Relaxed surfaces of CuRh7Ge8 (Pm)

Miller indices refer to the conventional cell with roughly a = 5.7 Å, b = 6.5 Å, c = 6.5 Å, beta = 90.0°. A slab's termination, or an adsorbate's site, needn't be the most stable one. Unless it was free, the lattice is the bulk crystal's, which may come from another functional.

A (021) slab (3 Cu, 24 Ge and 21 Rh atoms), relaxed in RPBE with the first 24 atoms held:
48
Lattice="5.6839 0 0 -0.0194 14.6103 0 0 0 22.4647" pbc="T T F"
Ge 4.626 5.806 6.144
Ge 3.883 9.53 6.127
Ge 3.934 2.204 6.244
Ge 4.672 13.137 6.224
Rh 2.849 0.078 6.816
Rh 0.055 3.753 6.83
Rh 2.913 7.385 6.803
Rh 0.045 10.961 6.898
Rh 2.914 11.602 7.02
Rh 5.651 0.622 7.095
Rh 2.922 4.304 7.08
Cu 0.008 7.993 7.087
Ge 1.157 13.135 7.829
Ge 1.718 2.186 7.854
Ge 1.16 5.866 7.864
Ge 1.806 9.485 7.899
Ge 3.904 0.438 8.994
Ge 4.619 4.072 9.008
Ge 3.894 7.723 9.031
Ge 4.508 11.311 8.972
Rh 2.826 5.619 9.842
Rh 0.013 9.279 9.804
Rh 2.81 12.904 9.832
Rh 0.022 1.939 9.87
Rh 2.871 2.518 10.049
Rh 5.663 6.142 10.072
Cu 5.634 13.504 10.084
Rh 2.848 9.763 10.154
Ge 1.799 0.412 10.912
Ge 1.12 4.043 10.873
Ge 1.102 11.318 10.942
Ge 1.688 7.674 10.977
Ge 4.522 2.331 12.075
Ge 3.925 5.97 12.08
Ge 4.55 9.563 12.102
Ge 3.934 13.254 12.098
Rh 0.07 0.206 12.766
Rh 2.686 3.834 12.848
Rh 2.756 11.141 12.866
Rh 0.044 7.421 12.95
Rh 2.875 0.763 13.093
Cu 5.593 4.466 13.096
Rh 2.844 8.056 13.124
Rh 5.627 11.711 13.073
Ge 1.028 9.583 13.72
Ge 1.747 13.24 13.69
Ge 1.046 2.24 13.761
Ge 1.806 5.938 13.803

A (021) slab (3 Cu, 24 Ge and 21 Rh atoms), relaxed in RPBE with the first 24 atoms held:
48
Lattice="5.6839 0 0 -0.0194 14.6103 0 0 0 22.4647" pbc="T T F"
Ge 1.04 2.244 6.155
Ge 1.8 5.952 6.154
Ge 1.024 9.583 6.229
Ge 1.743 13.238 6.221
Rh 2.879 0.765 6.796
Cu 5.58 4.462 6.817
Rh 2.843 8.061 6.845
Rh 5.616 11.719 6.857
Rh 0.043 7.432 7.015
Rh 0.066 0.208 7.141
Rh 2.691 3.833 7.068
Rh 2.751 11.146 7.06
Ge 3.921 13.259 7.846
Ge 4.509 2.315 7.881
Ge 3.922 5.961 7.872
Ge 4.552 9.575 7.855
Ge 1.819 0.446 8.972
Ge 1.097 4.059 9.017
Ge 1.721 7.683 9.009
Ge 1.087 11.345 8.98
Rh 5.656 6.158 9.831
Rh 2.851 9.79 9.761
Cu 5.647 13.541 9.789
Rh 2.861 2.553 9.887
Rh 0.02 1.953 10.028
Rh 2.835 5.633 10.091
Rh 0.009 9.329 10.109
Rh 2.801 12.943 10.071
Ge 3.916 7.74 10.876
Ge 3.916 0.459 10.953
Ge 4.603 4.084 10.961
Ge 4.473 11.337 10.955
Ge 1.712 2.204 12.1
Ge 1.162 5.873 12.089
Ge 1.804 9.496 12.053
Ge 1.152 13.154 12.115
Rh 5.648 0.641 12.844
Cu 0.006 8.005 12.841
Rh 2.919 4.321 12.884
Rh 2.906 11.621 12.916
Rh 0.036 10.98 13.023
Rh 2.847 0.093 13.128
Rh 0.051 3.765 13.134
Rh 2.922 7.4 13.115
Ge 3.929 2.216 13.711
Ge 4.668 13.152 13.715
Ge 4.627 5.826 13.803
Ge 3.885 9.545 13.802

A (021) slab with H added as an adsorbate (6 Cu, 48 Ge, 1 H and 42 Rh atoms), relaxed in RPBE with the first 48 atoms held:
97
Lattice="11.3679 0 0 -0.0194 14.6103 0 0 0 22.4647" pbc="T T F"
Ge 1.04 2.244 6.155
Ge 6.723 2.244 6.155
Ge 1.8 5.952 6.154
Ge 7.484 5.952 6.154
Ge 1.024 9.583 6.229
Ge 6.707 9.583 6.229
Ge 1.743 13.238 6.221
Ge 7.427 13.238 6.221
Rh 2.879 0.765 6.796
Rh 8.563 0.765 6.796
Cu 5.58 4.462 6.817
Cu 11.264 4.462 6.817
Rh 2.843 8.061 6.845
Rh 8.527 8.061 6.845
Rh 5.616 11.719 6.857
Rh 11.3 11.719 6.857
Rh 0.043 7.432 7.015
Rh 5.727 7.432 7.015
Rh 0.066 0.208 7.141
Rh 5.749 0.208 7.141
Rh 2.691 3.833 7.068
Rh 8.374 3.833 7.068
Rh 2.751 11.146 7.06
Rh 8.435 11.146 7.06
Ge 3.921 13.259 7.846
Ge 9.605 13.259 7.846
Ge 4.509 2.315 7.881
Ge 10.193 2.315 7.881
Ge 3.922 5.961 7.872
Ge 9.606 5.961 7.872
Ge 4.552 9.575 7.855
Ge 10.236 9.575 7.855
Ge 1.819 0.446 8.972
Ge 7.503 0.446 8.972
Ge 1.097 4.059 9.017
Ge 6.781 4.059 9.017
Ge 1.721 7.683 9.009
Ge 7.405 7.683 9.009
Ge 1.087 11.345 8.98
Ge 6.771 11.345 8.98
Rh 5.656 6.158 9.831
Rh 11.34 6.158 9.831
Rh 2.851 9.79 9.761
Rh 8.535 9.79 9.761
Cu 5.647 13.541 9.789
Cu 11.331 13.541 9.789
Rh 2.861 2.553 9.887
Rh 8.545 2.553 9.887
Rh 5.701 1.941 10.045
Rh 0.018 1.957 10.031
Rh 2.835 5.631 10.093
Rh 8.518 5.636 10.095
Rh 0.009 9.331 10.105
Rh 5.693 9.333 10.111
Rh 2.799 12.936 10.071
Rh 8.492 12.957 10.086
Ge 3.907 0.457 10.937
Ge 3.917 7.74 10.874
Ge 9.604 7.742 10.875
Ge 9.596 0.466 10.958
Ge 4.6 4.085 10.967
Ge 10.285 4.087 10.966
Ge 4.469 11.333 10.959
Ge 10.161 11.332 10.964
Ge 1.71 2.187 12.1
Ge 7.379 2.229 12.076
Ge 1.158 5.855 12.089
Ge 6.84 5.864 12.091
Ge 1.799 9.482 12.051
Ge 7.492 9.481 12.053
Ge 1.153 13.135 12.119
Ge 6.843 13.117 12.091
Rh 11.309 0.621 12.823
Cu 0.008 7.99 12.842
Cu 5.687 7.997 12.835
Rh 2.918 4.303 12.892
Rh 8.601 4.31 12.888
Rh 2.9 11.597 12.923
Rh 8.593 11.599 12.918
Rh 5.719 0.608 12.959
Rh 0.035 10.962 13.035
Rh 5.718 10.961 13.027
Rh 2.869 0.072 13.112
Rh 0.051 3.747 13.133
Rh 5.731 3.766 13.143
Rh 2.913 7.382 13.107
Rh 8.606 7.379 13.105
Rh 8.518 0.081 13.212
Ge 3.933 2.2 13.704
Ge 9.61 2.21 13.727
Ge 4.655 13.114 13.717
Ge 10.354 13.131 13.722
Ge 4.621 5.824 13.807
Ge 10.317 5.813 13.806
Ge 3.878 9.524 13.804
Ge 9.569 9.521 13.814
H 6.996 0.454 14.117

A (021) slab with H added as an adsorbate (6 Cu, 48 Ge, 1 H and 42 Rh atoms), relaxed in RPBE with the first 48 atoms held:
97
Lattice="11.3679 0 0 -0.0194 14.6103 0 0 0 22.4647" pbc="T T F"
Ge 4.626 5.806 6.144
Ge 10.31 5.806 6.144
Ge 3.883 9.53 6.127
Ge 9.567 9.53 6.127
Ge 3.934 2.204 6.244
Ge 9.618 2.204 6.244
Ge 4.672 13.137 6.224
Ge 10.356 13.137 6.224
Rh 2.849 0.078 6.816
Rh 8.533 0.078 6.816
Rh 0.055 3.753 6.83
Rh 5.738 3.753 6.83
Rh 2.913 7.385 6.803
Rh 8.596 7.385 6.803
Rh 0.045 10.961 6.898
Rh 5.729 10.961 6.898
Rh 2.914 11.602 7.02
Rh 8.598 11.602 7.02
Rh 5.651 0.622 7.095
Rh 11.335 0.622 7.095
Rh 2.922 4.304 7.08
Rh 8.606 4.304 7.08
Cu 0.008 7.993 7.087
Cu 5.691 7.993 7.087
Ge 1.157 13.135 7.829
Ge 6.841 13.135 7.829
Ge 1.718 2.186 7.854
Ge 7.402 2.186 7.854
Ge 1.16 5.866 7.864
Ge 6.844 5.866 7.864
Ge 1.806 9.485 7.899
Ge 7.49 9.485 7.899
Ge 3.904 0.438 8.994
Ge 9.588 0.438 8.994
Ge 4.619 4.072 9.008
Ge 10.303 4.072 9.008
Ge 3.894 7.723 9.031
Ge 9.578 7.723 9.031
Ge 4.508 11.311 8.972
Ge 10.191 11.311 8.972
Rh 2.826 5.619 9.842
Rh 8.51 5.619 9.842
Rh 0.013 9.279 9.804
Rh 5.697 9.279 9.804
Rh 2.81 12.904 9.832
Rh 8.494 12.904 9.832
Rh 0.022 1.939 9.87
Rh 5.706 1.939 9.87
Rh 2.872 2.52 10.048
Rh 8.556 2.519 10.052
Rh 5.664 6.138 10.075
Rh 11.345 6.147 10.094
Cu 5.635 13.499 10.081
Cu 11.317 13.498 10.089
Rh 2.851 9.765 10.154
Rh 8.531 9.754 10.165
Ge 1.798 0.413 10.915
Ge 7.477 0.412 10.914
Ge 1.123 4.039 10.879
Ge 6.803 4.039 10.88
Ge 1.109 11.321 10.941
Ge 1.701 7.675 10.953
Ge 7.38 7.67 10.977
Ge 6.789 11.317 10.951
Ge 4.521 2.335 12.075
Ge 10.207 2.327 12.073
Ge 9.62 5.941 12.065
Ge 3.932 5.972 12.081
Ge 4.557 9.573 12.105
Ge 10.228 9.585 12.083
Ge 3.941 13.26 12.096
Ge 9.612 13.258 12.098
Rh 0.07 0.206 12.77
Rh 5.752 0.21 12.773
Rh 2.683 3.842 12.857
Rh 8.371 3.833 12.854
Rh 5.753 7.432 12.922
Rh 8.442 11.143 12.88
Rh 2.763 11.151 12.864
Rh 2.877 0.773 13.095
Rh 8.556 0.775 13.09
Cu 5.589 4.464 13.097
Cu 11.281 4.456 13.108
Rh 11.349 7.454 13.057
Rh 2.823 8.066 13.097
Rh 5.632 11.717 13.079
Rh 11.312 11.721 13.066
Rh 8.549 8.038 13.222
Ge 1.039 9.611 13.732
Ge 6.718 9.588 13.743
Ge 1.753 13.248 13.685
Ge 7.432 13.25 13.699
Ge 1.046 2.237 13.773
Ge 6.726 2.241 13.78
Ge 1.798 5.95 13.787
Ge 7.475 5.924 13.82
H 10.036 7.707 14.17

A (021) slab with H added as an adsorbate (6 Cu, 48 Ge, 1 H and 42 Rh atoms), relaxed in RPBE with the first 48 atoms held:
97
Lattice="11.3679 0 0 -0.0194 14.6103 0 0 0 22.4647" pbc="T T F"
Ge 1.04 2.244 6.155
Ge 6.723 2.244 6.155
Ge 1.8 5.952 6.154
Ge 7.484 5.952 6.154
Ge 1.024 9.583 6.229
Ge 6.707 9.583 6.229
Ge 1.743 13.238 6.221
Ge 7.427 13.238 6.221
Rh 2.879 0.765 6.796
Rh 8.563 0.765 6.796
Cu 5.58 4.462 6.817
Cu 11.264 4.462 6.817
Rh 2.843 8.061 6.845
Rh 8.527 8.061 6.845
Rh 5.616 11.719 6.857
Rh 11.3 11.719 6.857
Rh 0.043 7.432 7.015
Rh 5.727 7.432 7.015
Rh 0.066 0.208 7.141
Rh 5.749 0.208 7.141
Rh 2.691 3.833 7.068
Rh 8.374 3.833 7.068
Rh 2.751 11.146 7.06
Rh 8.435 11.146 7.06
Ge 3.921 13.259 7.846
Ge 9.605 13.259 7.846
Ge 4.509 2.315 7.881
Ge 10.193 2.315 7.881
Ge 3.922 5.961 7.872
Ge 9.606 5.961 7.872
Ge 4.552 9.575 7.855
Ge 10.236 9.575 7.855
Ge 1.819 0.446 8.972
Ge 7.503 0.446 8.972
Ge 1.097 4.059 9.017
Ge 6.781 4.059 9.017
Ge 1.721 7.683 9.009
Ge 7.405 7.683 9.009
Ge 1.087 11.345 8.98
Ge 6.771 11.345 8.98
Rh 5.656 6.158 9.831
Rh 11.34 6.158 9.831
Rh 2.851 9.79 9.761
Rh 8.535 9.79 9.761
Cu 5.647 13.541 9.789
Cu 11.331 13.541 9.789
Rh 2.861 2.553 9.887
Rh 8.545 2.553 9.887
Rh 0.02 1.948 10.029
Rh 5.703 1.95 10.032
Rh 2.827 5.64 10.08
Rh 8.515 5.641 10.096
Rh 0.012 9.33 10.109
Rh 5.696 9.329 10.104
Rh 2.801 12.94 10.071
Rh 8.482 12.943 10.069
Ge 4.594 4.092 10.942
Ge 10.29 4.085 10.948
Ge 3.93 7.739 10.861
Ge 9.601 7.743 10.868
Ge 10.155 11.336 10.95
Ge 3.911 0.458 10.962
Ge 9.605 0.453 10.951
Ge 4.47 11.331 10.959
Ge 1.726 2.209 12.11
Ge 7.401 2.172 12.096
Ge 1.174 5.845 12.092
Ge 6.794 5.855 12.123
Ge 1.813 9.473 12.068
Ge 7.475 9.487 12.052
Ge 1.163 13.15 12.122
Ge 6.832 13.143 12.127
Rh 11.335 0.642 12.845
Cu 0.01 7.985 12.815
Cu 5.682 7.98 12.826
Rh 5.64 0.628 12.853
Rh 2.949 4.306 12.879
Rh 8.607 4.309 12.853
Rh 2.903 11.599 12.921
Rh 8.592 11.611 12.915
Rh 0.037 10.973 13.01
Rh 5.713 10.968 13.023
Rh 2.842 0.098 13.139
Rh 8.533 0.085 13.125
Rh 5.739 3.738 13.055
Rh 0.05 3.766 13.125
Rh 2.944 7.355 13.069
Rh 8.597 7.385 13.096
Ge 3.939 2.22 13.74
Ge 9.613 2.212 13.703
Ge 4.656 13.138 13.714
Ge 10.355 13.144 13.701
Ge 10.298 5.818 13.794
Ge 3.888 9.5 13.797
Ge 9.571 9.529 13.782
Ge 4.646 5.806 13.982
H 5.134 5.943 15.471

A (021) slab with CO added as an adsorbate (1 C, 6 Cu, 48 Ge, 1 O and 42 Rh atoms), relaxed in RPBE with the first 48 atoms held:
98
Lattice="11.3679 0 0 -0.0194 14.6103 0 0 0 22.4647" pbc="T T F"
Ge 1.04 2.244 6.155
Ge 6.723 2.244 6.155
Ge 1.8 5.952 6.154
Ge 7.484 5.952 6.154
Ge 1.024 9.583 6.229
Ge 6.707 9.583 6.229
Ge 1.743 13.238 6.221
Ge 7.427 13.238 6.221
Rh 2.879 0.765 6.796
Rh 8.563 0.765 6.796
Cu 5.58 4.462 6.817
Cu 11.264 4.462 6.817
Rh 2.843 8.061 6.845
Rh 8.527 8.061 6.845
Rh 5.616 11.719 6.857
Rh 11.3 11.719 6.857
Rh 0.043 7.432 7.015
Rh 5.727 7.432 7.015
Rh 0.066 0.208 7.141
Rh 5.749 0.208 7.141
Rh 2.691 3.833 7.068
Rh 8.374 3.833 7.068
Rh 2.751 11.146 7.06
Rh 8.435 11.146 7.06
Ge 3.921 13.259 7.846
Ge 9.605 13.259 7.846
Ge 4.509 2.315 7.881
Ge 10.193 2.315 7.881
Ge 3.922 5.961 7.872
Ge 9.606 5.961 7.872
Ge 4.552 9.575 7.855
Ge 10.236 9.575 7.855
Ge 1.819 0.446 8.972
Ge 7.503 0.446 8.972
Ge 1.097 4.059 9.017
Ge 6.781 4.059 9.017
Ge 1.721 7.683 9.009
Ge 7.405 7.683 9.009
Ge 1.087 11.345 8.98
Ge 6.771 11.345 8.98
Rh 5.656 6.158 9.831
Rh 11.34 6.158 9.831
Rh 2.851 9.79 9.761
Rh 8.535 9.79 9.761
Cu 5.647 13.541 9.789
Cu 11.331 13.541 9.789
Rh 2.861 2.553 9.887
Rh 8.545 2.553 9.887
Rh 5.703 1.946 10.027
Rh 0.017 1.954 10.04
Rh 2.834 5.621 10.145
Rh 8.524 5.631 10.096
Rh 0.009 9.322 10.11
Rh 5.696 9.326 10.1
Rh 2.802 12.944 10.078
Rh 8.492 12.939 10.07
Ge 3.928 0.447 10.94
Ge 4.619 4.076 10.939
Ge 10.304 4.083 10.947
Ge 3.93 7.748 10.861
Ge 9.593 7.744 10.873
Ge 9.602 0.452 10.961
Ge 4.479 11.332 10.959
Ge 10.161 11.332 10.958
Ge 1.808 9.482 12.047
Ge 7.484 9.494 12.046
Ge 1.68 2.161 12.062
Ge 7.406 2.181 12.107
Ge 6.848 5.829 12.086
Ge 1.151 5.911 12.065
Ge 1.138 13.119 12.117
Ge 6.841 13.129 12.104
Rh 5.664 0.605 12.839
Rh 8.672 4.294 12.844
Cu -0.01 8.01 12.841
Cu 5.706 7.983 12.839
Rh 11.335 0.609 12.866
Rh 2.908 11.602 12.917
Rh 8.593 11.611 12.914
Rh 0.033 10.941 13.024
Rh 5.721 10.955 13.031
Rh 2.845 0.066 13.103
Rh 8.541 0.064 13.132
Rh 5.708 3.734 13.118
Rh 2.805 4.267 13.075
Rh 2.947 7.372 13.085
Rh 8.573 7.386 13.103
Rh 0.098 3.769 13.375
Ge 3.969 2.145 13.697
Ge 9.616 2.175 13.739
Ge 4.675 13.126 13.702
Ge 10.358 13.116 13.746
Ge 4.669 5.822 13.808
Ge 10.292 5.863 13.799
Ge 3.885 9.522 13.8
Ge 9.543 9.535 13.818
C 1.647 4.015 14.706
O 1.686 4.018 15.887

A (021) slab with CO added as an adsorbate (1 C, 6 Cu, 48 Ge, 1 O and 42 Rh atoms), relaxed in RPBE with the first 48 atoms held:
98
Lattice="11.3679 0 0 -0.0194 14.6103 0 0 0 22.4647" pbc="T T F"
Ge 1.04 2.244 6.155
Ge 6.723 2.244 6.155
Ge 1.8 5.952 6.154
Ge 7.484 5.952 6.154
Ge 1.024 9.583 6.229
Ge 6.707 9.583 6.229
Ge 1.743 13.238 6.221
Ge 7.427 13.238 6.221
Rh 2.879 0.765 6.796
Rh 8.563 0.765 6.796
Cu 5.58 4.462 6.817
Cu 11.264 4.462 6.817
Rh 2.843 8.061 6.845
Rh 8.527 8.061 6.845
Rh 5.616 11.719 6.857
Rh 11.3 11.719 6.857
Rh 0.043 7.432 7.015
Rh 5.727 7.432 7.015
Rh 0.066 0.208 7.141
Rh 5.749 0.208 7.141
Rh 2.691 3.833 7.068
Rh 8.374 3.833 7.068
Rh 2.751 11.146 7.06
Rh 8.435 11.146 7.06
Ge 3.921 13.259 7.846
Ge 9.605 13.259 7.846
Ge 4.509 2.315 7.881
Ge 10.193 2.315 7.881
Ge 3.922 5.961 7.872
Ge 9.606 5.961 7.872
Ge 4.552 9.575 7.855
Ge 10.236 9.575 7.855
Ge 1.819 0.446 8.972
Ge 7.503 0.446 8.972
Ge 1.097 4.059 9.017
Ge 6.781 4.059 9.017
Ge 1.721 7.683 9.009
Ge 7.405 7.683 9.009
Ge 1.087 11.345 8.98
Ge 6.771 11.345 8.98
Rh 5.656 6.158 9.831
Rh 11.34 6.158 9.831
Rh 2.851 9.79 9.761
Rh 8.535 9.79 9.761
Cu 5.647 13.541 9.789
Cu 11.331 13.541 9.789
Rh 2.861 2.553 9.887
Rh 8.545 2.553 9.887
Rh 5.692 1.945 10.03
Rh 0.02 1.956 10.025
Rh 2.835 5.631 10.093
Rh 8.519 5.631 10.089
Rh 0.013 9.325 10.107
Rh 5.692 9.332 10.115
Rh 2.788 12.932 10.071
Rh 8.503 12.936 10.069
Ge 3.916 7.74 10.87
Ge 9.601 7.738 10.871
Ge 3.876 0.452 11.014
Ge 9.61 0.457 10.95
Ge 4.603 4.076 10.956
Ge 10.289 4.083 10.954
Ge 4.472 11.339 10.961
Ge 10.17 11.331 10.95
Ge 7.488 9.47 12.05
Ge 1.721 2.178 12.088
Ge 7.386 2.17 12.083
Ge 1.166 5.844 12.09
Ge 6.847 5.85 12.086
Ge 1.815 9.487 12.051
Ge 6.836 13.128 12.081
Ge 1.189 13.154 12.107
Rh 5.621 0.612 12.817
Rh 11.342 0.618 12.845
Cu 0.016 7.984 12.822
Cu 5.693 7.98 12.836
Rh 2.925 4.281 12.881
Rh 8.607 4.292 12.87
Rh 2.915 11.604 12.925
Rh 8.59 11.592 12.903
Rh 0.044 10.966 13.018
Rh 5.721 10.952 13.028
Rh 8.527 0.06 13.114
Rh 0.053 3.736 13.119
Rh 5.743 3.738 13.123
Rh 2.924 7.374 13.105
Rh 8.609 7.373 13.106
Rh 2.804 0.038 13.47
Ge 3.96 2.201 13.747
Ge 9.605 2.189 13.695
Ge 10.343 13.125 13.677
Ge 4.633 5.803 13.786
Ge 10.313 5.797 13.795
Ge 3.89 9.518 13.808
Ge 9.578 9.52 13.789
Ge 4.737 13.115 13.754
C 2.111 14.478 15.239
O 1.725 14.422 16.333
